Tetragonal CuAlSiTe4 from first principles

CuAlSiTe4 was modelled from CuInSiTe4 (I-4; itself a constructed crystal) by replacing In by Al.

HSE06: hybrid DFT (VASP), gave the structure
r2SCAN: meta-GGA DFT (VASP), relaxed for itself
MACE-MPA-0: machine-learned potential, relaxed for itself
rSCAN: meta-GGA DFT (GPAW), at the HSE06 geometry

Computing times, on virtual CPUs of a shared Intel Xeon server
Method | k-points | One run
HSE06 (VASP) | 2×2×2 | not given
r2SCAN (VASP) | 6×6×6 | not given
rSCAN (GPAW) | 6×6×6 | 6.1 min on 2 CPUs
mTASK (VASP) | 6×6×6 | not given
DD-RSH-CAM (VASP) | 3×3×3 | not given
MACE-MPA-0 | n/a | under 1 s on 1 CPU
One run is the wall time to compute the 7-atom cell from scratch, at fixed geometry with those k-points, plus any analysis of its bands, orbitals and charges, which differs between methods. One run of DD-RSH-CAM (VASP) leaves out the run for its permittivity. Semilocal runs correct the energies, forces and stresses of HSE06 (VASP) for a coarse k-mesh, and a single run's time leaves them out.

Spin-orbit coupling is left out of the properties listed below, though the crystal holds Te. The HSE06 k-mesh is coarse, which can put its gap about 0.1 eV off.

data_CuAlSiTe4
_symmetry_space_group_name_H-M 'I-4'
_symmetry_Int_Tables_number 82
_cell_length_a 6.092
_cell_length_b 6.092
_cell_length_c 11.236
_cell_angle_alpha 90
_cell_angle_beta 90
_cell_angle_gamma 90
loop_
_atom_site_label
_atom_site_fract_x
_atom_site_fract_y
_atom_site_fract_z
Si1 0.5 0 0.25
Cu1 0 0 0
Al1 0 0 0.5
Te1 0.2518 0.2517 0.3673

Al has 4 Te at 2.63 Å; Si has 4 Te at 2.53 Å; Cu has 4 Te at 2.61 Å.

At 0 K, PBEsol in the program VASP finds no imaginary vibration at the zone centre.

Band gap (eV): HSE06 gives 1.81, r2SCAN gives 1.21, rSCAN gives 1.31
Formation energy (eV/atom): HSE06 gives −0.332, r2SCAN gives −0.281, MACE-MPA-0 gives −0.239
Volume per atom (Å³): HSE06 gives 29.79, r2SCAN gives 29.73, MACE-MPA-0 gives 30.27
Bulk modulus (GPa): HSE06 gives 33, r2SCAN gives 36, MACE-MPA-0 gives 33
Harmonic-mean electron mass (m_e): r2SCAN gives 0.531, rSCAN gives 0.560
Shear modulus (GPa): HSE06 gives 20, r2SCAN gives 22, MACE-MPA-0 gives 17

In HSE06 the gap is indirect; the valence edge is mainly Te p; the conduction edge is mainly Te p and Si s.